Relaxed structures from a DFT study of an N vacancy near the interface of Si3N4 on the polar faces of GaN

They can include metastable forms and reference structures, such as a clean host or a free molecule. Learned potentials proposed many of the starting structures, and made any amorphous part.

A periodic cell (Ga75H21N145Si50, charge -1), relaxed in HSE06:
291
Lattice="11.4786 0 0 -0.4415 11.4701 0 -0.2932 -0.2245 23.9293" pbc="T T T"
H 7.226 10.33 0.002
N 10.182 1.242 0.437
N 9.173 4.371 0.709
N 6.999 1.964 0.83
N 3.865 2.736 0.816
N 0.777 3.587 0.827
N 6.14 4.989 0.756
N -0.046 6.561 0.774
N 10.533 9.621 0.843
N 4.357 11.088 0.754
N 1.704 0.442 0.871
N 3.047 5.796 0.89
N 5.264 8.084 0.885
N 2.154 8.851 0.858
N 8.301 7.354 0.953
N 7.433 10.406 0.991
Ga 0.424 1.699 1.34
Ga 8.743 2.483 1.253
Ga 9.239 10.981 1.319
Ga 3.407 0.91 1.413
Ga 5.702 3.179 1.406
Ga 4.755 6.267 1.409
Ga 1.765 7.026 1.425
Ga 0.835 10.195 1.39
Ga 6.553 0.269 1.462
Ga 2.592 4.087 1.46
Ga 10.927 4.809 1.496
Ga 7.849 5.553 1.473
Ga 10.104 7.849 1.458
Ga 6.998 8.626 1.548
Ga 3.918 9.351 1.474
N 0.353 1.747 3.327
N 8.792 2.502 3.277
N 9.213 10.944 3.301
N 6.533 0.193 3.408
N 3.482 0.95 3.379
N 5.653 3.265 3.367
N 2.566 4.002 3.404
N 10.954 4.808 3.4
N 7.87 5.549 3.393
N 4.81 6.32 3.381
N 1.682 7.091 3.388
N 10.085 7.852 3.387
N 3.901 9.369 3.398
N 0.805 10.126 3.368
N 6.993 8.617 3.456
Ga 1.685 0.457 3.963
Ga 10.091 1.24 3.99
Ga 7.008 1.995 3.954
Ga 3.899 2.732 4.016
Ga 0.805 3.499 4.015
Ga 9.193 4.256 4.008
Ga 6.093 5.031 4.021
Ga 3.021 5.804 3.986
Ga -0.065 6.592 4.042
Ga 8.325 7.335 4.042
Ga 5.218 8.091 4.049
Ga 2.115 8.871 4.025
Ga 10.523 9.662 3.995
Ga 7.453 10.428 4.011
Ga 4.34 11.16 4.047
N 1.676 0.459 5.941
N 10.081 1.224 5.949
N 6.994 1.985 5.922
N 3.007 5.806 5.945
N 10.512 9.654 5.944
N 3.89 2.741 5.964
N 0.8 3.508 5.962
N 9.194 4.272 5.95
N 6.097 5.032 5.96
N -0.082 6.583 5.981
N 8.318 7.345 5.975
N 5.208 8.1 5.982
N 2.115 8.879 5.968
N 7.441 10.415 5.958
N 4.33 11.16 5.989
Ga 6.545 0.209 6.597
Ga 3.431 0.964 6.61
Ga 0.367 1.726 6.619
Ga 8.747 2.483 6.584
Ga 5.659 3.237 6.583
Ga 2.569 4.021 6.594
Ga 10.965 4.785 6.592
Ga 7.863 5.55 6.57
Ga 4.767 6.303 6.591
Ga 1.699 7.09 6.594
Ga 10.084 7.885 6.604
Ga 6.98 8.632 6.581
Ga 3.876 9.376 6.608
Ga 0.793 10.157 6.617
Ga 9.2 10.917 6.616
N 8.738 2.487 8.526
N 5.647 3.227 8.528
N 2.564 4.019 8.543
N 10.971 4.793 8.538
N 7.854 5.559 8.502
N 4.762 6.291 8.531
N 1.697 7.097 8.532
N 10.082 7.912 8.546
N 6.965 8.635 8.518
N 3.864 9.362 8.541
N 6.53 0.197 8.553
N 3.422 0.962 8.558
N 0.364 1.725 8.58
N 0.785 10.149 8.578
N 9.19 10.915 8.564
Ga 9.184 4.283 9.108
Ga 6.09 5.009 9.135
Ga -0.078 6.61 9.123
Ga 8.305 7.359 9.099
Ga 5.2 8.086 9.131
Ga 10.064 1.225 9.207
Ga 6.978 1.978 9.191
Ga 3.877 2.741 9.205
Ga 0.82 3.509 9.217
Ga 2.987 5.8 9.189
Ga 2.103 8.875 9.222
Ga 7.428 10.406 9.201
Ga 4.3 11.146 9.171
Ga 1.68 0.439 9.272
Ga 10.514 9.693 9.295
N 9.177 4.314 11.028
N -0.087 6.646 11.04
N 8.3 7.37 11.008
N 10.04 1.247 11.132
N 3.869 2.741 11.148
N 6.089 4.968 11.076
N 2.969 5.801 11.13
N 5.193 8.045 11.061
N 4.261 11.099 11.095
N 1.673 0.42 11.228
N 6.983 1.966 11.155
N 0.814 3.532 11.194
N 2.1 8.862 11.177
N 7.414 10.396 11.154
N 10.502 9.748 11.307
Ga 10.946 4.86 11.582
Ga 7.83 5.593 11.619
Ga 6.462 0.156 11.721
Ga 8.761 2.549 11.73
Ga 4.761 6.243 11.688
Ga 10.046 7.908 11.695
Ga 6.95 8.595 11.661
Ga 3.891 9.301 11.736
Ga 0.332 1.719 11.83
Ga 5.633 3.195 11.766
Ga 1.657 7.073 11.791
Ga 3.442 0.946 11.856
Ga 2.582 4.038 11.902
Ga 0.849 10.121 12.028
Ga 9.099 11.029 11.977
H 3.586 1.033 13.421
H 0.217 1.576 13.364
N 6.106 -0.01 13.542
N 10.786 5.198 13.506
N 8.024 5.698 13.516
N 6.899 8.231 13.534
N 8.982 2.967 13.612
N 4.948 6.082 13.584
N 9.91 7.775 13.595
N 1.374 7.189 13.704
N 3.97 8.73 13.724
N 9.039 0.057 13.844
N 5.572 3.1 13.839
N 2.938 4.212 13.773
H 6.542 3.363 14.039
H -0.033 4.53 13.958
Si 9.174 4.599 13.982
Si 8.289 7.334 14.023
N 1.316 9.862 13.996
H 4.238 9.65 14.109
Si -0.235 6.833 14.16
Si 5.398 7.604 14.161
Si 4.535 4.598 14.325
Si 2.274 8.456 14.483
Si 7.048 11.17 14.535
Si 5.675 1.299 14.617
H 0.419 2.609 14.574
Si 8.91 1.628 14.68
N 0.491 3.486 15.101
Si 2.173 3.825 15.246
N 7.317 1.356 15.273
H 9.865 10.227 15.445
Si 0.796 10.722 15.35
N 1.187 0.958 15.488
N 3.262 2.586 15.836
N 9.236 4.69 15.78
N 8.314 7.494 15.763
N 6.721 10.116 15.839
N 4.752 0.502 15.887
N -0.387 6.597 15.872
N 5.6 7.635 15.864
N 10.018 1.919 16.039
H 8.365 4.279 16.123
N 4.711 4.711 16.051
N 10.595 10.558 16.066
Si 10.641 3.511 16.191
N 2.695 8.218 16.178
N 2.041 5.244 16.322
Si 2.835 0.98 16.357
Si 9.499 6.499 16.443
Si 7.027 8.497 16.378
Si -0.202 0.802 16.514
N 1.936 10.727 16.612
Si 5.381 10.888 16.799
Si 4.456 3.196 16.923
Si 4.293 7.989 16.851
H 6.408 2.032 17.014
Si 0.615 5.777 17.05
Si 3.51 5.34 17.168
Si 2.658 9.548 17.473
N 4.405 9.603 17.453
N -0.358 4.298 17.598
N 5.717 2.372 17.687
H 6.939 6.095 17.929
N 2.57 1.43 17.997
N 6.854 0.125 18.076
N 9.496 6.598 18.122
N 3.977 6.738 18.063
N 7.159 8.765 18.073
Si 10.529 10.144 18.088
N 0.028 0.455 18.185
N 3.542 3.982 18.174
N 0.764 6.886 18.371
H 2.093 0.689 18.493
Si 7.442 10.403 18.722
H 8.791 2.336 18.941
Si 8.069 6.074 18.884
Si 2.676 2.789 18.98
N 9.032 10.875 18.984
Si 5.96 1.273 19.069
Si 10.221 4.016 19.109
N 2.216 9.132 19.115
N 9.758 2.369 19.234
Si 10.784 6.735 19.271
Si 10.395 0.803 19.45
N 8.475 4.511 19.394
Si 2.027 7.411 19.425
Si 6.635 8.194 19.656
Si 4.407 6.264 19.782
N 5.072 -0.017 19.94
N 1.318 3.107 20.03
N -0.368 5.184 20.004
N 5.541 4.913 20.139
N 2.695 5.841 20.114
N 3.822 2.32 20.157
N 5.041 7.923 20.204
N 6.799 9.818 20.249
N 6.463 2.483 20.298
N 7.707 7.014 20.255
Si 7.187 4.04 20.417
N 10.315 7.792 20.515
N 2.194 0.257 20.56
Si 1.22 4.794 20.634
Si 4.961 3.365 20.719
Si 3.817 0.727 20.783
Si 4.967 9.839 20.773
Si 1.89 9.92 20.795
Si 1.201 1.581 21.067
N 1.602 7.846 21.08
N 11.052 0.914 21.166
Si 8.869 7.454 21.463
H 2.178 7.307 21.711
Si 0.028 8.208 21.668
N 3.412 9.91 21.678
N 0.432 9.832 21.779
H -0.186 10.632 21.789
Si 7.442 10.155 21.859
N 8.488 0.355 22.032
H 7.641 0.909 22.174
N 7.381 4.244 22.171
N 8.41 8.839 22.309
N 4.567 3.661 22.379
N 0.764 5.012 22.367
N 5.74 10.238 22.376
N 4.148 0.961 22.468
Si 9.894 1.299 22.49
N 1.723 2.378 22.537
N 10.179 3.079 22.52
N 9.459 6.007 22.465
H 5.572 6.124 22.55
Si 8.961 4.371 22.863
Si 5.83 4.717 22.93
Si -0.353 6.292 22.931
Si 4.226 10.874 22.935
Si 3.476 2.428 23.014
Si 0.432 3.454 23.022
H 5.015 7.904 23.797
H 1.896 8.683 23.771
H 10.137 9.353 23.757
H 8.013 7.239 23.868

A periodic cell (Ga150H42N291Si100, charge +1), relaxed in HSE06:
583
Lattice="11.0371 11.4701 0 -11.9201 11.4701 0 -0.2932 -0.2245 23.9293" pbc="T T T"
H -4.241 10.309 0.029
N -1.311 1.252 0.431
N -1.749 12.71 0.44
N 0.036 6.641 0.54
N -0.399 18.097 0.541
N -2.292 4.423 0.689
N -2.727 15.89 0.669
N -5.775 16.458 0.749
N 0.77 3.584 0.843
N 2.173 8.861 0.835
N -0.934 9.642 0.79
N -7.161 11.107 0.797
N 4.326 11.084 0.763
N -10.228 11.91 0.849
N -4.916 13.442 0.81
N 6.565 13.437 0.802
N -8.07 14.2 0.836
N 3.408 14.183 0.83
N 0.33 15.034 0.828
N 5.698 16.456 0.765
N 1.735 20.335 0.848
N -1.365 21.111 0.798
N 3.063 5.783 0.878
N -3.169 7.367 0.931
N -6.207 8.086 0.903
N 5.27 8.079 0.887
N 1.256 11.902 0.851
N 2.622 17.249 0.877
N -3.598 18.829 0.901
N -4.055 10.41 1.014
N 7.439 10.398 0.963
Ga -2.241 10.976 1.321
Ga 9.246 10.986 1.31
Ga -3.171 13.969 1.253
Ga 8.301 13.99 1.262
Ga 0.415 1.695 1.36
Ga -0.524 4.889 1.423
Ga 4.758 6.261 1.418
Ga 1.786 7.035 1.371
Ga -1.34 7.849 1.357
Ga -10.62 10.193 1.413
Ga 0.846 10.185 1.395
Ga 6.106 11.743 1.448
Ga 2.945 12.373 1.448
Ga -0.027 13.148 1.361
Ga -6.218 14.649 1.41
Ga 5.259 14.646 1.407
Ga -0.956 16.339 1.416
Ga 4.318 17.737 1.42
Ga 1.357 18.506 1.376
Ga -1.763 19.313 1.358
Ga 2.592 4.094 1.475
Ga -3.631 5.575 1.466
Ga 7.004 8.617 1.54
Ga -7.55 9.348 1.503
Ga 3.921 9.34 1.491
Ga -5.377 11.751 1.465
Ga -8.539 12.386 1.457
Ga 2.153 15.554 1.464
Ga -4.067 17.026 1.466
Ga -4.473 8.623 1.569
N 0.358 1.747 3.334
N -2.678 2.511 3.27
N -0.509 4.838 3.341
N -1.37 7.85 3.317
N -2.255 10.941 3.3
N 9.223 10.943 3.284
N -0.081 13.213 3.335
N -3.116 13.979 3.267
N -0.948 16.303 3.333
N -1.81 19.318 3.308
N 2.574 4.005 3.412
N -3.601 5.555 3.384
N 4.822 6.318 3.383
N 1.694 7.092 3.354
N 7.012 8.613 3.44
N -7.563 9.369 3.419
N 3.916 9.366 3.407
N 0.818 10.124 3.365
N -5.381 11.671 3.411
N 6.101 11.664 3.393
N -8.442 12.424 3.406
N 3.042 12.417 3.398
N -6.261 14.735 3.368
N 5.219 14.732 3.365
N 2.134 15.471 3.404
N -4.04 17.021 3.377
N 4.378 17.789 3.388
N 1.254 18.563 3.355
N 0.38 21.599 3.374
N -4.472 8.616 3.47
Ga 0.804 3.515 4.002
Ga -2.265 4.275 3.988
Ga 3.027 5.81 3.985
Ga -0.05 6.606 4.024
Ga -3.124 7.339 4.026
Ga 2.125 8.863 4.024
Ga -0.945 9.649 3.982
Ga -4.018 10.43 4.016
Ga 7.463 10.427 4.003
Ga -10.234 11.929 3.994
Ga 1.247 11.922 3.986
Ga -1.823 12.708 3.994
Ga 9.654 12.712 3.991
Ga -4.902 13.47 3.963
Ga 6.575 13.468 3.959
Ga -8.015 14.208 4.032
Ga 3.466 14.204 4.027
Ga 0.368 14.978 3.998
Ga -2.702 15.737 3.984
Ga -5.815 16.501 4.024
Ga 5.664 16.501 4.024
Ga 2.588 17.276 3.984
Ga -0.488 18.071 4.018
Ga -3.565 18.806 4.016
Ga 1.688 20.334 4.03
Ga -1.386 21.122 3.976
Ga -6.245 8.085 4.065
Ga 5.235 8.085 4.052
Ga -7.131 11.162 4.062
Ga 4.35 11.158 4.054
N -2.263 4.274 5.937
N 3.021 5.805 5.948
N -0.95 9.646 5.941
N -4.911 13.456 5.932
N 6.568 13.455 5.928
N -2.704 15.743 5.931
N 2.582 17.273 5.947
N -1.393 21.117 5.932
N -1.386 1.222 5.952
N 0.808 3.51 5.955
N -0.067 6.582 5.968
N -3.135 7.343 5.965
N -6.25 8.094 5.997
N 5.229 8.095 5.984
N -9.347 8.873 5.974
N 2.131 8.873 5.97
N -4.023 10.412 5.966
N 7.455 10.411 5.951
N -7.135 11.159 6.003
N 4.346 11.158 5.994
N -10.232 11.928 5.962
N 1.249 11.926 5.958
N -1.826 12.691 5.956
N -8.018 14.212 5.98
N 3.464 14.21 5.975
N 0.369 14.979 5.951
N -5.805 16.501 5.961
N 5.675 16.501 5.964
N -0.507 18.051 5.96
N -3.577 18.813 5.952
Ga 0.379 1.731 6.626
Ga -2.715 2.492 6.588
Ga 2.576 4.022 6.601
Ga -0.5 4.788 6.598
Ga -3.594 5.551 6.572
Ga 4.783 6.298 6.597
Ga 1.711 7.084 6.597
Ga -1.376 7.876 6.61
Ga -4.474 8.623 6.587
Ga 7.003 8.624 6.575
Ga -7.583 9.369 6.618
Ga 3.895 9.37 6.609
Ga 0.809 10.15 6.621
Ga -10.67 10.15 6.619
Ga -2.263 10.909 6.617
Ga 9.216 10.911 6.609
Ga -5.36 11.677 6.604
Ga 6.12 11.677 6.597
Ga -8.474 12.434 6.626
Ga 3.006 12.434 6.62
Ga -0.061 13.199 6.622
Ga -3.156 13.959 6.587
Ga -6.247 14.711 6.594
Ga 5.234 14.712 6.595
Ga 2.138 15.491 6.598
Ga -0.939 16.255 6.589
Ga -4.036 17.02 6.562
Ga 4.344 17.768 6.604
Ga 1.273 18.553 6.595
Ga -1.817 19.347 6.598
N -2.722 2.493 8.54
N -0.491 4.786 8.549
N -3.6 5.561 8.509
N -6.69 6.284 8.55
N 4.782 6.284 8.542
N 1.711 7.084 8.538
N -4.485 8.623 8.53
N 6.991 8.624 8.516
N 3.888 9.353 8.548
N -3.165 13.96 8.538
N -6.257 14.701 8.543
N 5.225 14.704 8.546
N -0.931 16.254 8.539
N -4.045 17.029 8.497
N 1.274 18.554 8.535
N -1.816 19.37 8.545
N 0.386 1.723 8.596
N 2.572 4.014 8.559
N -1.375 7.899 8.56
N -7.589 9.352 8.556
N -10.667 10.143 8.588
N 0.812 10.145 8.592
N -2.268 10.904 8.578
N 9.21 10.906 8.567
N -5.375 11.659 8.565
N 6.104 11.662 8.558
N -8.478 12.43 8.579
N 3.002 12.433 8.574
N -0.056 13.193 8.594
N 2.136 15.484 8.554
Ga -2.277 4.295 9.138
Ga -0.059 6.596 9.147
Ga -3.149 7.349 9.133
Ga -6.248 8.077 9.148
Ga 5.227 8.077 9.135
Ga -2.719 15.762 9.122
Ga -0.499 18.066 9.13
Ga -3.591 18.819 9.111
Ga -1.395 1.224 9.196
Ga 0.828 3.509 9.243
Ga -5.352 5.013 9.165
Ga 3.007 5.795 9.199
Ga -9.35 8.856 9.222
Ga 2.128 8.855 9.221
Ga -4.04 10.392 9.198
Ga 7.439 10.394 9.185
Ga -7.162 11.136 9.181
Ga 4.316 11.137 9.174
Ga -1.837 12.693 9.197
Ga -4.932 13.443 9.19
Ga 6.551 13.446 9.191
Ga -8.028 14.215 9.215
Ga 3.455 14.216 9.215
Ga 0.392 14.979 9.235
Ga -5.799 16.481 9.152
Ga 2.572 17.264 9.198
Ga -0.937 9.674 9.289
Ga -10.217 11.905 9.282
Ga 1.263 11.908 9.28
Ga -1.379 21.146 9.28
N -2.729 15.795 11.045
N -0.508 18.094 11.049
N -3.588 18.837 11.025
N -1.418 1.233 11.136
N -2.285 4.329 11.064
N -5.339 4.977 11.117
N 2.995 5.794 11.146
N -0.069 6.626 11.068
N -3.144 7.366 11.05
N -6.24 8.039 11.086
N 5.233 8.036 11.07
N -7.204 11.083 11.118
N 4.274 11.084 11.111
N -1.862 12.705 11.14
N -5.79 16.443 11.102
N 2.564 17.264 11.142
N 0.82 3.516 11.24
N -9.343 8.827 11.181
N 2.136 8.827 11.179
N -4.057 10.385 11.171
N 7.42 10.387 11.154
N -4.935 13.421 11.159
N 6.551 13.426 11.16
N -8.033 14.216 11.17
N 3.453 14.22 11.171
N 0.387 14.992 11.23
N -0.933 9.734 11.324
N -10.208 11.881 11.261
N 1.271 11.892 11.26
N -1.377 21.204 11.311
Ga -0.965 16.325 11.634
Ga -2.704 2.552 11.71
Ga -0.523 4.857 11.663
Ga -3.61 5.61 11.733
Ga -6.684 6.243 11.714
Ga 4.788 6.239 11.701
Ga -1.398 7.888 11.743
Ga -4.489 8.575 11.719
Ga 6.984 8.577 11.687
Ga 3.922 9.273 11.741
Ga -5.453 11.619 11.727
Ga 6.028 11.622 11.715
Ga -3.156 14.022 11.699
Ga -4.057 17.078 11.695
Ga -1.839 19.358 11.71
Ga 0.35 1.697 11.85
Ga 1.666 7.046 11.819
Ga -7.558 9.272 11.752
Ga -0.092 13.178 11.845
Ga -6.263 14.676 11.771
Ga 5.222 14.68 11.775
Ga 1.231 18.511 11.801
Ga 2.594 4.041 11.918
Ga -2.359 10.993 11.867
Ga 9.119 10.992 11.861
Ga -8.439 12.422 11.859
Ga 3.043 12.426 11.86
Ga 2.163 15.516 11.921
Ga -10.564 10.092 12.017
Ga 0.92 10.101 12.005
H 0.231 1.476 13.393
H -8.193 12.572 13.448
H 3.296 12.58 13.446
H -0.231 12.997 13.391
N -2.51 2.926 13.564
N -0.681 5.184 13.601
N -6.472 6.088 13.612
N 4.998 6.08 13.6
N -1.503 7.8 13.64
N -4.514 8.256 13.61
N 6.959 8.259 13.574
N -5.834 11.47 13.562
N 5.652 11.478 13.55
N -2.996 14.406 13.554
N -1.137 16.643 13.566
N -3.853 17.222 13.609
N -1.942 19.26 13.605
N -3.396 5.747 13.654
N 1.384 7.132 13.743
N -7.448 8.665 13.749
N 4.044 8.666 13.739
N 0.953 18.565 13.719
N 2.932 4.257 13.797
N 2.511 15.73 13.802
N 8.571 11.457 13.927
N -6.369 14.583 13.872
N 5.136 14.592 13.878
H -0.018 4.514 14.018
N -9.971 9.77 13.985
N 1.556 9.818 13.963
N -2.92 11.464 13.962
H -0.469 15.986 13.99
Si -2.316 4.549 14.096
H -7.248 9.598 14.137
H 4.257 9.599 14.119
H -5.4 14.831 14.099
H 6.106 14.845 14.096
Si -2.78 16.027 14.062
Si -3.543 18.862 14.109
Si -3.096 7.394 14.164
Si -6.009 7.6 14.208
Si 5.476 7.59 14.183
Si -0.669 18.28 14.218
Si -0.233 6.826 14.269
Si -7.389 16.097 14.348
Si 4.112 16.104 14.365
H 0.457 2.579 14.483
Si 2.367 8.34 14.477
H 9.302 10.941 14.479
H -2.178 10.97 14.505
H 0.008 14.13 14.473
Si 1.914 19.781 14.481
Si -4.546 11.177 14.643
Si 6.952 11.176 14.609
Si -6.348 12.791 14.589
Si 5.164 12.804 14.586
Si -3.104 13.18 14.726
Si 8.408 13.163 14.728
N 0.548 3.347 15.15
N 0.114 14.871 15.168
Si 2.154 3.887 15.264
Si -10.693 10.464 15.307
Si 0.894 10.607 15.257
N -4.688 12.842 15.299
N 6.818 12.832 15.29
Si 1.74 15.374 15.272
N 1.083 12.283 15.516
N -10.464 12.127 15.613
N -1.376 22.013 15.648
N -0.807 10.662 15.68
N -2.722 15.81 15.735
N -2.257 4.274 15.759
N -8.612 14.163 15.85
N -3.487 19.297 15.812
N 5.68 7.635 15.899
N -5.827 7.659 15.924
N -3.036 7.849 15.871
N -4.934 10.168 15.943
N 6.586 10.166 15.916
N -7.301 11.918 15.913
N 4.222 11.932 15.915
N -1.827 13.325 15.915
N 2.934 14.21 15.856
N -1.375 1.774 15.954
N -0.407 6.781 16.018
N -0.831 18.244 15.965
N -7.251 16.261 16.079
N 4.271 16.297 16.099
Si -0.845 3.402 16.183
N 2.793 8.052 16.17
Si -1.312 14.951 16.169
N 2.332 19.499 16.174
Si -0.543 12.291 16.28
Si -8.956 12.601 16.298
Si 2.584 12.649 16.289
H -2.868 16.626 16.311
Si -0.176 0.639 16.35
H -2.412 5.054 16.382
N 1.93 5.242 16.389
Si -4.471 8.583 16.447
Si 7.026 8.578 16.412
N 1.52 16.723 16.399
Si -2.089 19.132 16.784
Si -1.688 7.582 16.9
Si 4.363 7.921 16.89
Si -7.151 7.955 16.911
N -10.423 9.783 16.925
N 1.284 10.04 16.902
Si -6.259 10.856 16.934
Si 5.283 10.859 16.914
H 5.974 13.513 17.045
Si -7.43 14.772 16.966
Si 4.099 14.808 16.991
Si 0.477 5.742 17.149
H -5.543 13.496 17.059
Si 0.069 17.254 17.121
Si 3.424 5.373 17.192
Si 3.012 16.867 17.204
Si -0.371 10.211 17.299
Si -1.088 21.332 17.264
N 4.257 9.57 17.526
N -0.405 4.199 17.613
Si -9.081 9.126 17.642
Si 2.51 9.172 17.592
N -7.333 9.593 17.552
N -0.858 15.744 17.597
N -6.271 13.802 17.71
N 5.26 13.813 17.714
H -4.664 6.036 17.855
N -1.186 8.923 17.931
N -9.392 12.797 17.949
N 2.151 12.833 17.935
H -5.086 17.606 17.873
N -0.311 0.045 18.016
N -0.592 11.802 18.003
N -2.076 6.429 18.098
N 4.054 6.682 18.082
N 7.13 8.774 18.136
N -2.485 18.086 18.088
N 3.595 18.186 18.112
N 3.475 3.983 18.196
N -4.422 8.771 18.161
N -5.112 11.58 18.181
N 6.462 11.584 18.174
N 3.066 15.477 18.208
H 1.595 12.097 18.341
H -2.515 2.086 18.396
H -9.911 12.047 18.382
N 0.214 18.34 18.51
N 0.605 6.747 18.583
H -3.17 13.689 18.731
Si -3.543 5.985 18.809
Si -3.93 17.539 18.782
Si -4.127 10.366 18.88
Si 7.417 10.352 18.881
Si -9.254 14.183 18.944
Si 2.226 14.212 18.941
Si -1.816 15.421 19.048
N -1.76 2.175 19.076
Si -1.396 3.881 19.057
Si 5.513 12.751 19.139
N -2.24 13.736 19.134
Si -6.044 12.746 19.152
N 2.126 8.847 19.33
N -3.528 15.97 19.316
Si -1.273 18.12 19.31
N -3.105 4.416 19.35
Si -0.907 6.517 19.378
Si -1.558 12.182 19.416
N -9.494 8.916 19.453
N -2.51 10.694 19.49
Si 9.934 12.109 19.452
Si -1.375 9.31 19.63
Si -4.983 8.127 19.727
Si 6.52 8.142 19.692
N 8.988 10.652 19.68
Si 4.279 6.274 19.797
Si 3.833 17.753 19.823
Si 1.607 7.269 19.926
N 4.56 11.423 19.938
N 1.317 3.037 19.987
N -6.952 11.394 19.977
N 0.833 14.515 19.953
N -0.947 16.567 20.029
Si 1.166 18.759 19.98
N -0.534 4.979 20.078
N -8.08 13.746 20.102
N 4.923 7.921 20.241
N 3.341 13.79 20.152
N -6.477 16.387 20.156
N 4.987 16.383 20.176
N 2.575 5.869 20.265
N -3.979 6.863 20.254
N -1.579 7.785 20.314
N -6.595 7.933 20.283
N -4.839 9.755 20.327
N 6.634 9.767 20.297
N -5.5 13.973 20.33
N 2.114 17.331 20.254
N -4.357 18.393 20.266
N -1.872 19.365 20.293
Si -4.358 4.044 20.442
N 5.95 13.958 20.359
Si -4.795 15.544 20.398
N -9.812 11.783 20.532
N 1.716 11.788 20.507
Si 1.14 4.671 20.617
N -0.017 9.9 20.568
Si 1.729 10.065 20.564
Si 0.693 16.147 20.603
Si -7.007 14.837 20.737
Si -2.068 20.979 20.748
Si 4.79 9.749 20.769
Si -6.689 9.751 20.827
Si -9.791 10.071 20.771
Si -8.161 12.194 20.808
Si 3.348 12.217 20.788
Si 4.452 14.847 20.754
Si 0.699 13.074 21.045
Si 1.127 1.625 21.072
H -0.372 10.714 21.084
N -0.921 12.409 21.135
N -0.502 0.984 21.152
N -0.461 21.385 21.341
Si -3.094 18.811 21.374
Si -2.781 7.387 21.468
N 0.702 7.375 21.539
H 0.152 8.231 21.48
N 0.326 18.799 21.608
N -8.322 9.896 21.745
N 3.181 9.888 21.654
H -0.109 19.717 21.699
Si 7.267 10.279 21.833
Si -4.203 10.102 21.918
H -11.593 10.761 21.893
N 8.603 9.059 21.97
N 7.893 11.888 22.14
N -4.539 15.794 22.144
N -4.105 4.305 22.177
N -3.541 11.759 22.15
N 0.794 4.855 22.324
N -3.266 8.754 22.323
N 0.326 16.279 22.309
N -2.355 17.526 22.348
N -1.926 6.046 22.362
N -5.927 10.168 22.417
N 5.584 10.155 22.381
N -7.388 15.11 22.395
N 4.09 15.107 22.416
Si -1.664 1.337 22.514
N -1.339 3.083 22.535
H -4.339 12.294 22.508
N -7.848 12.419 22.479
N 3.661 12.409 22.465
H 7.11 12.415 22.545
Si -2.104 12.727 22.502
N 1.248 13.767 22.529
N -1.793 14.508 22.511
N 1.683 2.323 22.55
H -5.977 6.121 22.566
H 5.509 6.124 22.551
Si -0.159 6.253 22.644
Si -0.564 17.696 22.664
Si -2.504 4.427 22.846
Si -2.945 15.859 22.829
Si 4.079 10.834 22.947
Si -6.12 16.194 22.927
Si 5.354 16.195 22.945
Si -7.399 10.85 22.984
Si -8.482 13.89 23.047
Si 3.002 13.875 23.037
Si -0.052 14.808 23.038
Si 0.399 3.386 23.055
H 1.93 8.634 23.744
H -1.3 9.4 23.701
H -1.66 20.885 23.709
H -6.461 7.916 23.815
H 4.992 7.891 23.798
H -3.917 18.603 23.817
H 1.503 20.117 23.759
H -3.512 7.301 23.852
H 6.921 10.107 23.91
